Relaxed structures from a DFT study of interstitial H in amorphous In-Ga-Zn oxide (In:Ga:Zn = 1:3:6)

They can include metastable forms and reference structures, such as a clean host or a free molecule. Learned potentials proposed many of the starting structures, and made any amorphous part.

A periodic cell (Ga21HIn7O84Zn42, charge +1), relaxed in r2SCAN:
155
Lattice="12.3828 0 0 0 12.3828 0 0 0 12.3828" pbc="T T T"
Zn 0.228 4.029 0.181
O 10.689 3.85 0.275
O 0.603 2.077 0.423
O 3.766 2.895 0.568
O 2.963 5.47 0.625
O 0.75 7.56 0.587
O 11.698 9.911 0.736
Ga 5.066 1.631 0.81
Ga 1.111 9.379 0.765
Ga 7.739 10.09 0.752
Zn 10.46 8.431 0.89
Zn 11.25 11.796 0.922
O 9.89 6.639 1.018
O 2.484 0.003 1.108
O 6.851 2.092 1.088
O 9.982 0.83 1.234
Ga 5.441 8.729 1.239
Zn 7.427 3.902 1.325
Zn 8.066 0.536 1.378
Zn 4.64 6.052 1.356
O 7.225 8.34 1.756
Ga 1.338 1.166 1.909
Zn 2.45 4.162 2.007
O 0.312 4.934 1.989
Zn 8.214 6.493 2.046
Zn 10.761 4.354 2.168
O 6.219 5.232 2.162
Ga 0.401 6.756 2.208
O 7.836 11.17 2.231
O 1.955 9.742 2.296
O 4.83 10.164 2.433
O 12.318 0.11 2.472
Zn 3.751 11.728 2.5
O 4.754 1.108 2.567
O 8.857 4.422 2.59
O 4.681 7.58 2.58
O 1.852 2.567 3.005
O 11.431 7.743 3.091
Zn 10.601 0.93 3.203
Zn 3.271 8.719 3.347
Zn 1.025 11.108 3.345
Zn 6.495 1.553 3.478
O 1.68 7.157 3.49
Zn 6.417 10.723 3.466
O 8.455 1.539 3.611
O 10.98 2.912 3.625
O 3.597 4.603 3.568
Zn 6.431 7.74 3.725
Zn 3.729 2.307 3.776
Ga 5.449 4.794 3.771
Ga 9.126 3.213 3.991
O 8.332 7.003 3.968
O 2.502 12.199 3.969
Ga 10.105 7.393 4.316
Zn 0.41 3.036 4.398
O 5.665 3.096 4.411
Zn 2.281 5.678 4.528
Zn 0.509 8.374 4.485
O 10.18 12.053 4.639
O 6.45 12.316 4.618
O 0.249 10.217 4.805
O 6.554 9.31 4.863
O 5.989 6.061 5.009
Zn 8.334 12.304 5.04
O 3.203 9.133 5.24
Ga 10.947 10.596 5.333
O 10.312 5.912 5.377
O 9.989 8.945 5.376
O 0.564 1.467 5.542
O 8.403 3.778 5.516
Ga 2.175 0.601 5.567
O 1.077 4.478 5.612
O 3.76 1.595 5.669
In 8.052 5.806 5.829
Zn 4.948 9.494 5.948
Zn 8.132 9.284 6.03
Zn 5.294 0.315 6.08
Zn 5.032 3.039 6.277
O 2.889 6.312 6.274
O 0.281 7.715 6.345
Zn 4.801 6.289 6.509
In 11.876 5.622 6.724
O 8.401 11.166 6.727
In 2.297 8.223 6.883
O 7.841 7.585 7.094
O 5.213 11.064 7.126
O 6.277 1.784 7.169
Zn 12.217 2.074 7.16
Zn 7.953 2.895 7.154
Ga 2.357 4.658 7.201
Zn 11.039 8.527 7.242
O 11.243 10.482 7.198
O 2.166 12.309 7.338
O 4.298 4.44 7.358
O 4.87 8.04 7.384
Zn 0.622 11.106 7.691
O 11.361 3.676 7.847
O 7.439 4.85 7.753
O 9.255 1.658 7.949
Zn 9.94 12.027 7.864
O 1.754 2.977 8.104
O 10.593 6.797 8.065
Zn 6.996 11.045 8.052
O 1.11 5.627 8.221
O 11.916 0.43 8.301
Ga 6.468 7.966 8.312
O 2.081 9.764 8.295
Zn 3.735 11.205 8.342
Ga 2.474 1.382 8.566
Zn 8.843 5.961 8.677
O 4.142 0.859 8.895
Zn 5.713 4.653 8.889
Ga 5.833 1.476 8.962
Ga 10.08 2.803 9.114
O 7.152 9.431 9.175
In 0.374 4.163 9.496
O 5.992 6.681 9.582
O 9.355 11.296 9.588
O 6.67 12.306 9.607
Zn 11.521 7.198 9.711
O 6.228 2.998 9.823
O 9.367 4.365 9.816
O 11.161 9.023 9.827
Ga 12.233 0.774 10.072
In 9.035 9.247 10.142
Zn 2.659 9.268 10.127
O 1.711 0.852 10.217
O 11.578 2.497 10.285
O 4.085 10.718 10.274
O 4.309 4.908 10.399
O 8.785 7.081 10.396
Ga 8.396 0.129 10.513
O 2.778 7.426 10.528
Ga 4.438 6.726 10.651
O 8.995 1.837 10.766
Zn 7.786 3.432 10.774
O 11.951 5.789 10.843
Zn 11.882 10.268 11.022
O 1.596 4.199 11.194
Ga 5.798 11.347 11.176
Zn 7.102 6.666 11.361
O 11.591 12.117 11.376
O 1.553 10.172 11.504
In 2.839 11.991 11.508
In 9.867 5.509 11.621
Zn 1.52 6.37 11.621
Ga 3.378 4.114 11.698
O 4.798 0.345 11.916
H 1.17 1.905 12.04
O 7.77 4.918 12.048
O 7.577 11.846 12.006
Zn 10.4 2.017 12.161
O 5.366 7.169 12.223
O 9.166 9.451 12.209
O 6.052 9.832 12.232

A periodic cell (Ga21HIn7O84Zn42, charge +1), relaxed in HSE06:
155
Lattice="12.3828 0 0 0 12.3828 0 0 0 12.3828" pbc="T T T"
Zn 0.219 4.033 0.162
O 10.683 3.844 0.272
O 0.626 2.091 0.421
O 3.764 2.898 0.562
O 2.972 5.47 0.617
O 0.754 7.556 0.591
O 11.694 9.907 0.739
Ga 5.052 1.631 0.822
Ga 1.103 9.372 0.767
Ga 7.723 10.093 0.75
Zn 10.436 8.44 0.869
Zn 11.263 11.805 0.922
O 9.87 6.65 0.989
O 2.474 0.003 1.106
O 6.832 2.087 1.132
O 9.981 0.831 1.235
Ga 5.444 8.737 1.243
Zn 7.422 3.904 1.325
Zn 4.647 6.067 1.349
Zn 8.068 0.532 1.363
O 7.222 8.351 1.759
Ga 1.34 1.173 1.907
Zn 2.46 4.16 2.007
O 0.319 4.928 1.973
Zn 8.227 6.486 2.053
Zn 10.773 4.316 2.167
O 6.215 5.229 2.165
Ga 0.403 6.744 2.203
O 7.828 11.172 2.221
O 1.949 9.744 2.289
O 4.825 10.168 2.428
O 12.322 0.122 2.469
Zn 3.737 11.728 2.504
O 4.741 1.1 2.568
O 8.866 4.415 2.585
O 4.681 7.59 2.571
O 1.858 2.561 3.009
O 11.421 7.698 3.096
Zn 10.592 0.932 3.206
Zn 3.268 8.725 3.341
Zn 1.024 11.112 3.346
Zn 6.495 1.56 3.477
O 1.673 7.152 3.483
Zn 6.413 10.725 3.46
O 8.461 1.549 3.631
O 10.979 2.915 3.639
O 3.592 4.626 3.563
Zn 6.432 7.74 3.72
Zn 3.731 2.293 3.78
Ga 5.44 4.796 3.769
Ga 9.126 3.221 3.994
O 8.333 6.992 3.971
O 2.497 12.189 3.989
Ga 10.101 7.374 4.327
Zn 0.42 3.032 4.405
O 5.644 3.099 4.403
Zn 2.284 5.691 4.541
Zn 0.483 8.359 4.466
O 10.179 12.04 4.632
O 6.454 12.32 4.61
O 0.228 10.199 4.777
O 6.553 9.31 4.856
O 5.985 6.054 5.007
Zn 8.337 12.312 5.045
O 3.215 9.12 5.242
Ga 10.943 10.59 5.327
O 10.307 5.913 5.403
O 9.991 8.937 5.369
O 8.391 3.791 5.507
Ga 2.178 0.604 5.577
O 0.576 1.478 5.56
O 1.078 4.486 5.622
O 3.762 1.586 5.672
In 8.04 5.806 5.831
Zn 8.132 9.28 6.017
Zn 4.957 9.486 5.963
Zn 5.308 0.312 6.079
Zn 5.022 3.031 6.277
O 2.88 6.325 6.292
O 0.282 7.706 6.331
Zn 4.792 6.295 6.503
In 11.878 5.62 6.73
O 8.399 11.162 6.726
In 2.279 8.234 6.859
O 7.851 7.578 7.082
O 5.217 11.065 7.131
O 6.279 1.79 7.169
Zn 12.23 2.069 7.184
Zn 7.959 2.904 7.151
Ga 2.35 4.663 7.206
Zn 11.039 8.517 7.211
O 11.249 10.48 7.186
O 4.286 4.442 7.349
O 2.165 12.316 7.347
O 4.901 8.034 7.383
Zn 0.623 11.107 7.698
O 7.447 4.859 7.75
O 9.27 1.673 7.946
O 11.374 3.682 7.856
Zn 9.941 12.016 7.871
O 1.756 2.978 8.12
O 10.606 6.798 8.063
Zn 7 11.036 8.064
O 1.103 5.622 8.221
O 11.923 0.424 8.32
Ga 6.489 7.95 8.309
O 2.079 9.749 8.283
Zn 3.742 11.221 8.346
Ga 2.473 1.383 8.578
Zn 8.858 5.958 8.678
O 4.144 0.874 8.887
Zn 5.704 4.651 8.884
Ga 5.834 1.478 8.956
Ga 10.097 2.808 9.111
O 7.176 9.412 9.164
In 0.375 4.175 9.498
O 5.998 6.677 9.58
O 9.336 11.294 9.589
O 6.662 12.309 9.611
Zn 11.5 7.199 9.717
O 6.234 2.997 9.807
O 9.376 4.359 9.817
O 11.144 9.023 9.857
Ga 12.245 0.783 10.083
In 9.034 9.246 10.147
Zn 2.657 9.274 10.121
O 1.72 0.843 10.225
O 11.588 2.502 10.28
O 4.074 10.735 10.28
O 4.318 4.911 10.412
O 8.799 7.076 10.396
Ga 8.386 0.128 10.51
O 2.799 7.434 10.532
Ga 4.451 6.726 10.656
O 8.995 1.827 10.763
Zn 7.795 3.429 10.752
O 11.941 5.784 10.845
Zn 11.882 10.27 11.039
O 1.6 4.213 11.184
Ga 5.787 11.364 11.188
Zn 7.11 6.65 11.35
O 11.598 12.125 11.377
O 1.553 10.168 11.511
In 2.832 11.986 11.519
In 9.865 5.498 11.622
Zn 1.544 6.378 11.625
Ga 3.375 4.118 11.697
O 4.784 0.352 11.923
H 1.194 1.919 12.044
O 7.776 4.903 12.042
O 7.562 11.855 12
Zn 10.39 2.013 12.156
O 5.378 7.176 12.218
O 9.144 9.465 12.202
O 6.039 9.846 12.236

A periodic cell (Ga21HIn7O84Zn42, net moment 1 μB), relaxed in r2SCAN:
155
Lattice="12.3828 0 0 0 12.3828 0 0 0 12.3828" pbc="T T T"
Zn 0.255 3.873 0.153
O 10.668 3.894 0.26
O 0.267 1.986 0.372
O 3.758 2.912 0.58
O 2.986 5.487 0.644
O 0.747 7.556 0.581
O 11.71 9.915 0.626
Ga 5.069 1.671 0.829
Zn 10.468 8.452 0.829
Ga 1.117 9.37 0.771
Ga 7.716 10.118 0.775
Zn 11.248 11.783 0.928
O 9.87 6.682 0.986
O 2.451 0.041 1.141
O 6.854 2.126 1.088
Ga 5.429 8.75 1.24
O 9.951 0.776 1.292
Zn 7.463 3.926 1.331
Zn 8.043 0.559 1.388
Zn 4.659 6.062 1.355
Ga 1.187 1.237 1.726
O 7.21 8.369 1.771
Zn 2.417 4.165 2.001
O 0.338 4.918 1.97
Zn 8.23 6.522 2.041
Zn 10.796 4.313 2.148
O 6.233 5.246 2.167
Ga 0.401 6.739 2.194
O 1.916 9.723 2.323
O 7.79 11.198 2.252
O 4.791 10.184 2.435
O 12.315 0.076 2.489
Zn 3.734 11.783 2.509
O 4.76 1.141 2.584
O 8.886 4.441 2.6
O 4.68 7.593 2.579
O 1.824 2.527 2.947
O 11.441 7.755 3.066
Zn 10.61 0.915 3.213
Zn 3.285 8.755 3.343
Zn 1.075 11.162 3.359
Zn 6.49 1.569 3.509
O 1.683 7.142 3.473
Zn 6.373 10.745 3.483
O 8.442 1.561 3.643
O 10.987 2.903 3.627
O 3.598 4.558 3.569
Zn 6.433 7.76 3.721
Zn 3.689 2.321 3.768
Ga 5.452 4.797 3.768
Ga 9.141 3.226 3.996
O 8.343 7.038 3.96
O 2.608 12.07 4.098
Ga 10.12 7.43 4.3
Zn 0.435 3.005 4.367
O 5.696 3.12 4.433
Zn 0.539 8.397 4.446
Zn 2.283 5.668 4.504
O 6.442 12.328 4.64
O 10.181 12.089 4.683
O 0.242 10.223 4.769
O 6.551 9.326 4.869
O 5.999 6.077 4.994
Zn 8.329 12.33 5.065
O 3.221 9.103 5.243
Ga 10.975 10.633 5.345
O 10.325 5.948 5.357
O 9.998 8.978 5.371
O 8.45 3.809 5.53
Ga 2.191 0.585 5.595
O 0.586 1.465 5.551
O 1.088 4.467 5.591
O 3.753 1.633 5.675
In 8.069 5.836 5.814
Zn 8.138 9.318 6.029
Zn 4.948 9.508 5.964
Zn 5.28 0.337 6.096
O 2.913 6.3 6.242
Zn 5.048 3.056 6.282
O 0.294 7.724 6.316
Zn 4.824 6.288 6.508
In 11.887 5.63 6.697
O 8.411 11.187 6.744
In 2.306 8.202 6.878
O 7.848 7.614 7.085
O 5.231 11.077 7.136
O 6.309 1.807 7.157
Zn 12.247 2.104 7.167
Zn 7.976 2.934 7.164
Ga 2.375 4.66 7.178
Zn 11.053 8.551 7.199
O 11.27 10.514 7.206
O 4.321 4.455 7.372
O 4.882 8.036 7.383
O 2.164 12.313 7.366
O 7.442 4.887 7.736
O 11.374 3.719 7.81
Zn 0.613 11.159 7.866
Zn 9.969 12.061 7.892
O 9.248 1.687 7.985
O 10.596 6.826 8.029
O 1.778 3.001 8.094
Zn 7.016 11.072 8.079
O 1.14 5.66 8.186
Ga 6.477 7.974 8.312
O 2.178 9.737 8.296
O 11.902 0.523 8.36
Zn 3.75 11.224 8.351
Ga 2.505 1.405 8.556
Zn 8.854 5.978 8.667
O 4.188 0.901 8.839
Zn 5.742 4.666 8.906
Ga 5.879 1.506 8.954
Ga 10.118 2.825 9.124
O 7.134 9.444 9.186
In 0.4 4.218 9.479
H 0.399 10.839 9.539
O 5.998 6.69 9.583
O 9.33 11.306 9.585
O 6.699 12.343 9.625
Zn 11.5 7.217 9.68
O 6.301 3.017 9.819
O 9.371 4.384 9.796
O 11.115 9.014 9.896
O 1.766 0.839 10.176
Ga 12.304 0.869 10.166
O 11.632 2.586 10.24
Zn 2.726 9.294 10.155
In 9.009 9.272 10.164
O 4.103 10.779 10.286
O 4.34 4.905 10.421
O 8.783 7.098 10.382
Ga 8.44 0.164 10.548
O 2.793 7.439 10.543
Ga 4.445 6.727 10.661
O 9.096 1.843 10.839
Zn 7.856 3.4 10.816
O 11.948 5.821 10.803
Zn 11.964 10.33 10.948
O 1.609 4.284 11.193
Ga 5.803 11.391 11.184
Zn 7.112 6.662 11.356
O 11.543 12.149 11.37
In 2.835 12.053 11.546
In 9.886 5.524 11.607
Zn 1.507 6.365 11.618
O 1.637 10.177 11.557
Ga 3.376 4.131 11.713
O 4.804 0.383 11.938
O 7.779 4.928 12.045
O 7.574 11.872 12.016
O 5.382 7.187 12.224
O 9.131 9.481 12.226
O 6.034 9.87 12.246
Zn 10.584 1.978 12.275

A periodic cell (Ga21HIn7O84Zn42, net moment 1 μB), relaxed in HSE06:
155
Lattice="12.3828 0 0 0 12.3828 0 0 0 12.3828" pbc="T T T"
Zn 0.262 3.864 0.13
O 10.682 3.903 0.267
O 0.281 1.973 0.351
O 3.728 2.908 0.549
O 3.004 5.496 0.633
O 0.77 7.575 0.587
O 11.712 9.923 0.729
Ga 5.045 1.689 0.844
Ga 1.117 9.386 0.807
Ga 7.732 10.105 0.766
Zn 10.448 8.474 0.882
Zn 11.263 11.815 0.928
O 9.843 6.705 0.98
O 6.828 2.13 1.128
O 2.438 0.041 1.169
Ga 5.433 8.777 1.247
O 9.953 0.799 1.292
Zn 7.46 3.934 1.339
Zn 8.052 0.563 1.397
Zn 4.668 6.096 1.355
Ga 1.185 1.254 1.731
O 7.214 8.398 1.754
O 0.357 4.917 1.947
Zn 2.428 4.161 1.987
Zn 8.215 6.512 2.041
Zn 10.82 4.295 2.16
O 6.23 5.255 2.179
Ga 0.415 6.731 2.18
O 7.798 11.191 2.233
O 1.915 9.732 2.356
O 4.786 10.2 2.423
O 12.322 0.102 2.499
Zn 3.731 11.8 2.54
O 4.73 1.166 2.591
O 8.903 4.436 2.593
O 4.683 7.62 2.588
O 1.819 2.525 2.959
O 11.422 7.72 3.05
Zn 10.605 0.935 3.204
Zn 3.284 8.768 3.379
Zn 1.071 11.186 3.384
Zn 6.482 1.608 3.493
O 1.673 7.138 3.474
Zn 6.379 10.742 3.463
O 8.439 1.589 3.641
O 3.594 4.558 3.556
O 10.994 2.908 3.655
Zn 6.416 7.765 3.736
Zn 3.69 2.348 3.789
Ga 5.442 4.813 3.777
Ga 9.145 3.244 4.001
O 8.319 7.038 3.952
O 2.624 12.034 4.15
Ga 10.097 7.41 4.283
Zn 0.447 2.95 4.402
O 5.679 3.138 4.442
Zn 0.488 8.408 4.387
Zn 2.256 5.643 4.49
O 10.172 12.096 4.65
O 6.446 12.344 4.591
O 0.213 10.227 4.769
O 6.5 9.34 4.87
O 5.982 6.081 5.009
Zn 8.327 12.358 5.034
O 9.969 8.979 5.328
O 3.185 9.113 5.309
Ga 10.932 10.631 5.305
O 10.292 5.949 5.358
O 8.432 3.83 5.518
Ga 2.249 0.564 5.639
O 0.636 1.425 5.622
O 1.073 4.447 5.6
O 3.778 1.627 5.696
In 8.05 5.848 5.818
Zn 8.106 9.329 6
Zn 4.926 9.51 6.025
Zn 5.345 0.356 6.07
O 2.911 6.273 6.218
O 0.231 7.692 6.247
Zn 5.053 3.07 6.3
Zn 4.813 6.306 6.532
In 11.857 5.613 6.681
O 8.403 11.205 6.706
In 2.209 8.123 6.823
O 7.828 7.633 7.059
Zn 10.996 8.537 7.127
O 5.281 11.114 7.146
O 6.327 1.823 7.167
Zn 12.271 2.129 7.21
Zn 7.999 2.958 7.159
Ga 2.365 4.652 7.172
O 11.224 10.533 7.167
O 4.309 4.461 7.386
O 4.872 8.047 7.431
O 2.252 12.246 7.433
O 7.455 4.905 7.737
Zn 0.533 11.3 7.684
O 11.372 3.74 7.821
Zn 9.945 12.088 7.864
O 9.269 1.71 7.986
O 10.583 6.826 8.009
O 1.755 3 8.108
Zn 7.086 11.076 8.11
O 1.134 5.671 8.157
Ga 6.492 7.984 8.319
O 11.933 0.515 8.391
O 1.604 9.494 8.45
Zn 3.983 11.485 8.461
Ga 2.477 1.42 8.598
Zn 8.865 5.971 8.677
H 0.784 9.11 8.811
O 4.193 1.052 8.907
Zn 5.747 4.689 8.91
Ga 5.923 1.561 8.964
Ga 10.128 2.838 9.137
O 7.177 9.439 9.188
In 0.382 4.271 9.48
O 9.281 11.325 9.544
O 6.034 6.707 9.602
O 6.676 12.369 9.643
Zn 11.426 7.233 9.68
O 6.333 3.057 9.833
O 9.394 4.396 9.817
O 11.214 9.088 9.802
In 9.065 9.288 10.14
O 1.757 0.798 10.19
Ga 12.298 0.88 10.202
O 11.652 2.602 10.23
Zn 2.776 9.32 10.246
O 4.058 10.807 10.274
O 4.357 4.929 10.431
O 8.846 7.123 10.383
Ga 8.45 0.182 10.55
O 2.83 7.466 10.539
Ga 4.478 6.743 10.672
O 9.107 1.854 10.833
Zn 7.884 3.434 10.824
O 11.94 5.854 10.802
Zn 11.931 10.293 11.057
O 1.609 4.314 11.175
Ga 5.837 11.44 11.236
O 11.522 12.124 11.346
Zn 7.15 6.692 11.359
In 9.902 5.534 11.632
Zn 1.523 6.395 11.611
O 1.597 10.205 11.567
In 2.811 12.071 11.59
Ga 3.373 4.153 11.7
O 4.782 0.378 11.968
O 7.59 11.901 12.016
O 7.798 4.952 12.062
O 5.4 7.22 12.232
O 9.159 9.511 12.199
O 6.038 9.895 12.239
Zn 10.576 1.997 12.282

A periodic cell (Ga21HIn7O84Zn42, charge -1), relaxed in r2SCAN:
155
Lattice="12.3828 0 0 0 12.3828 0 0 0 12.3828" pbc="T T T"
Zn 0.247 3.881 0.138
O 10.658 3.874 0.25
O 0.274 2.01 0.407
O 3.769 2.928 0.595
O 2.984 5.488 0.65
O 0.731 7.551 0.588
O 11.708 9.922 0.657
Ga 5.055 1.659 0.841
Zn 10.477 8.466 0.777
Ga 1.099 9.372 0.785
Ga 7.706 10.128 0.768
Zn 11.231 11.774 0.908
O 9.874 6.699 0.962
O 2.457 0.051 1.134
O 6.838 2.12 1.139
Ga 5.428 8.747 1.235
O 9.95 0.784 1.314
Zn 7.469 3.922 1.326
Zn 8.05 0.56 1.384
Zn 4.662 6.054 1.355
Ga 1.189 1.231 1.736
O 7.209 8.368 1.768
Zn 2.422 4.153 1.999
O 0.334 4.907 1.97
Zn 8.254 6.536 2.035
Zn 10.803 4.264 2.137
O 6.233 5.232 2.162
Ga 0.39 6.727 2.197
O 1.915 9.717 2.337
O 7.783 11.198 2.25
O 4.795 10.178 2.433
O 12.315 0.069 2.484
Zn 3.711 11.757 2.505
O 4.745 1.115 2.589
O 8.893 4.435 2.595
O 4.685 7.586 2.573
O 1.832 2.522 2.956
O 11.446 7.732 3.088
Zn 10.615 0.901 3.217
Zn 3.282 8.738 3.336
Zn 1.063 11.156 3.359
Zn 6.487 1.56 3.497
O 1.684 7.132 3.466
Zn 6.371 10.742 3.484
O 10.984 2.896 3.639
O 3.599 4.556 3.564
O 8.438 1.559 3.67
Zn 6.436 7.756 3.714
Zn 3.679 2.286 3.778
Ga 5.452 4.781 3.762
Ga 9.138 3.225 4.001
O 8.351 7.039 3.952
O 2.599 12.061 4.106
Ga 10.125 7.431 4.317
Zn 0.44 3.005 4.363
O 5.679 3.101 4.429
Zn 0.544 8.388 4.447
Zn 2.281 5.657 4.493
O 6.438 12.323 4.639
O 10.187 12.085 4.694
O 0.238 10.211 4.765
O 6.564 9.319 4.864
O 6.01 6.064 4.98
Zn 8.33 12.338 5.07
O 3.245 9.073 5.229
O 10.317 5.946 5.372
O 10.004 8.979 5.382
Ga 10.986 10.635 5.368
O 0.588 1.465 5.536
O 8.43 3.816 5.525
Ga 2.175 0.558 5.617
O 1.082 4.468 5.585
O 3.743 1.609 5.683
In 8.073 5.843 5.812
Zn 8.148 9.326 6.031
Zn 4.959 9.494 5.966
Zn 5.278 0.321 6.101
O 2.932 6.271 6.225
Zn 5.033 3.035 6.28
O 0.303 7.714 6.315
Zn 4.842 6.257 6.503
In 11.891 5.638 6.707
O 8.411 11.196 6.742
In 2.333 8.168 6.869
Zn 12.244 2.123 7.144
O 7.875 7.615 7.086
O 5.242 11.063 7.137
O 6.301 1.802 7.154
Zn 7.953 2.956 7.17
Ga 2.378 4.647 7.17
Zn 11.074 8.556 7.229
O 11.275 10.51 7.222
O 4.327 4.438 7.375
O 4.924 8.003 7.355
O 2.133 12.303 7.389
O 7.431 4.904 7.736
O 11.372 3.74 7.8
Zn 9.969 12.096 7.887
O 9.2 1.716 7.996
O 10.613 6.827 8.044
Zn 0.584 11.137 7.981
O 1.781 2.998 8.075
Zn 7.028 11.073 8.09
O 1.16 5.654 8.185
O 11.817 0.606 8.323
Ga 6.495 7.961 8.308
O 2.291 9.663 8.269
Zn 3.732 11.179 8.33
Ga 2.495 1.398 8.563
Zn 8.867 5.981 8.663
O 4.181 0.891 8.819
Zn 5.737 4.667 8.911
Ga 5.867 1.501 8.951
Ga 10.132 2.824 9.112
O 7.139 9.434 9.182
In 0.405 4.213 9.474
O 5.995 6.69 9.587
H 0.645 11.068 9.61
O 9.295 11.314 9.555
O 6.69 12.345 9.629
Zn 11.482 7.242 9.721
O 6.291 3.014 9.815
O 9.369 4.382 9.785
O 11.104 9.034 9.901
Ga 12.29 0.843 10.12
O 1.761 0.954 10.219
O 11.636 2.593 10.238
Zn 2.688 9.299 10.152
In 9.021 9.279 10.155
O 4.1 10.793 10.285
O 4.343 4.907 10.429
O 8.781 7.092 10.382
Ga 8.438 0.168 10.55
O 2.792 7.439 10.564
Ga 4.443 6.732 10.665
O 9.083 1.845 10.848
Zn 7.859 3.396 10.796
O 11.943 5.816 10.798
Zn 12.035 10.418 10.834
O 1.611 4.297 11.19
Ga 5.78 11.398 11.178
Zn 7.116 6.661 11.355
O 11.449 12.22 11.366
In 2.811 12.06 11.525
In 9.884 5.509 11.602
Zn 1.503 6.372 11.624
O 1.68 10.166 11.607
Ga 3.373 4.133 11.717
O 4.79 0.4 11.929
O 7.774 4.917 12.038
O 7.562 11.881 12.018
Zn 10.62 1.933 12.247
O 5.388 7.185 12.226
O 9.111 9.488 12.214
O 6.023 9.876 12.245

A periodic cell (Ga21HIn7O84Zn42, charge -1), relaxed in HSE06:
155
Lattice="12.3828 0 0 0 12.3828 0 0 0 12.3828" pbc="T T T"
Zn 0.24 3.88 0.125
O 10.655 3.874 0.248
O 0.272 2.014 0.412
O 3.773 2.936 0.591
O 2.993 5.489 0.64
O 0.738 7.55 0.597
O 11.708 9.921 0.669
Ga 5.045 1.66 0.849
Zn 10.461 8.478 0.752
Ga 1.094 9.369 0.787
Ga 7.693 10.131 0.764
O 9.863 6.709 0.935
Zn 11.248 11.783 0.907
O 2.447 0.056 1.126
O 6.824 2.115 1.166
Ga 5.432 8.757 1.239
O 9.949 0.783 1.312
Zn 7.46 3.924 1.326
Zn 4.669 6.07 1.346
Zn 8.053 0.556 1.368
Ga 1.189 1.237 1.736
O 7.207 8.375 1.77
Zn 2.434 4.157 2.001
O 0.342 4.904 1.959
Zn 8.275 6.533 2.04
Zn 10.81 4.243 2.134
O 6.221 5.225 2.165
Ga 0.396 6.718 2.195
O 7.778 11.2 2.238
O 1.914 9.723 2.329
O 4.792 10.184 2.428
O 12.317 0.08 2.484
Zn 3.695 11.759 2.508
O 4.735 1.108 2.588
O 8.898 4.431 2.589
O 4.685 7.598 2.562
O 1.834 2.522 2.956
O 11.439 7.685 3.1
Zn 10.606 0.902 3.217
Zn 3.281 8.747 3.331
Zn 1.054 11.155 3.36
Zn 6.485 1.567 3.499
O 1.681 7.129 3.465
Zn 6.37 10.745 3.477
O 10.982 2.901 3.647
O 3.592 4.577 3.565
O 8.44 1.569 3.683
Zn 6.44 7.755 3.708
Zn 3.68 2.278 3.779
Ga 5.442 4.782 3.76
Ga 9.137 3.233 4.001
O 8.355 7.027 3.956
O 2.585 12.058 4.117
Ga 10.122 7.413 4.33
Zn 0.446 3.006 4.368
O 5.654 3.104 4.422
Zn 0.52 8.374 4.435
Zn 2.283 5.672 4.513
O 6.439 12.326 4.633
O 0.214 10.196 4.743
O 10.182 12.075 4.688
O 6.565 9.319 4.855
O 6.006 6.057 4.977
Zn 8.329 12.345 5.074
O 3.258 9.065 5.229
O 10.312 5.947 5.401
O 10.006 8.971 5.376
Ga 10.977 10.63 5.363
O 0.597 1.479 5.55
O 8.418 3.827 5.514
Ga 2.173 0.562 5.622
O 1.08 4.477 5.598
O 3.743 1.599 5.681
In 8.062 5.841 5.813
Zn 8.147 9.321 6.019
Zn 4.971 9.486 5.978
Zn 5.289 0.318 6.102
O 2.921 6.285 6.249
Zn 5.02 3.026 6.28
O 0.31 7.708 6.309
Zn 4.832 6.264 6.495
In 11.892 5.636 6.716
O 8.406 11.191 6.74
In 2.323 8.186 6.848
O 7.883 7.606 7.074
O 5.243 11.064 7.141
O 6.301 1.807 7.154
Zn 12.258 2.126 7.164
Zn 7.957 2.963 7.165
Ga 2.37 4.653 7.18
Zn 11.078 8.548 7.2
O 11.276 10.509 7.211
O 4.315 4.441 7.365
O 4.954 7.998 7.353
O 2.129 12.311 7.393
O 7.44 4.912 7.733
O 11.382 3.747 7.81
Zn 9.965 12.091 7.894
O 9.214 1.731 7.991
O 10.625 6.831 8.042
Zn 0.572 11.157 7.982
O 1.784 2.999 8.089
Zn 7.029 11.063 8.1
O 1.148 5.646 8.191
O 11.82 0.607 8.338
Ga 6.516 7.944 8.306
O 2.309 9.649 8.262
Zn 3.731 11.181 8.332
Ga 2.494 1.397 8.572
Zn 8.881 5.976 8.665
O 4.18 0.902 8.811
Ga 5.865 1.499 8.946
Zn 5.73 4.663 8.905
Ga 10.144 2.826 9.111
O 7.166 9.414 9.171
In 0.403 4.221 9.481
O 5.998 6.684 9.585
H 0.682 11.062 9.614
O 9.28 11.313 9.557
O 6.682 12.348 9.631
Zn 11.472 7.239 9.72
O 6.298 3.012 9.8
O 9.379 4.376 9.788
O 11.094 9.029 9.937
Ga 12.299 0.849 10.129
O 1.768 0.943 10.225
O 11.645 2.595 10.234
Zn 2.69 9.3 10.15
In 9.024 9.279 10.158
O 4.094 10.807 10.294
O 4.349 4.907 10.439
O 8.794 7.088 10.379
Ga 8.428 0.167 10.547
O 2.811 7.442 10.569
Ga 4.454 6.728 10.67
O 9.083 1.835 10.845
Zn 7.866 3.393 10.779
O 11.938 5.813 10.802
Zn 12.042 10.419 10.835
O 1.613 4.301 11.187
Ga 5.77 11.411 11.189
Zn 7.124 6.646 11.344
O 11.464 12.22 11.365
In 2.807 12.054 11.531
In 9.884 5.5 11.602
Zn 1.521 6.378 11.631
O 1.683 10.163 11.615
Ga 3.369 4.136 11.715
O 4.777 0.404 11.937
O 7.782 4.905 12.034
O 7.549 11.887 12.01
Zn 10.617 1.933 12.247
O 5.401 7.191 12.219
O 9.09 9.496 12.205
O 6.014 9.887 12.249
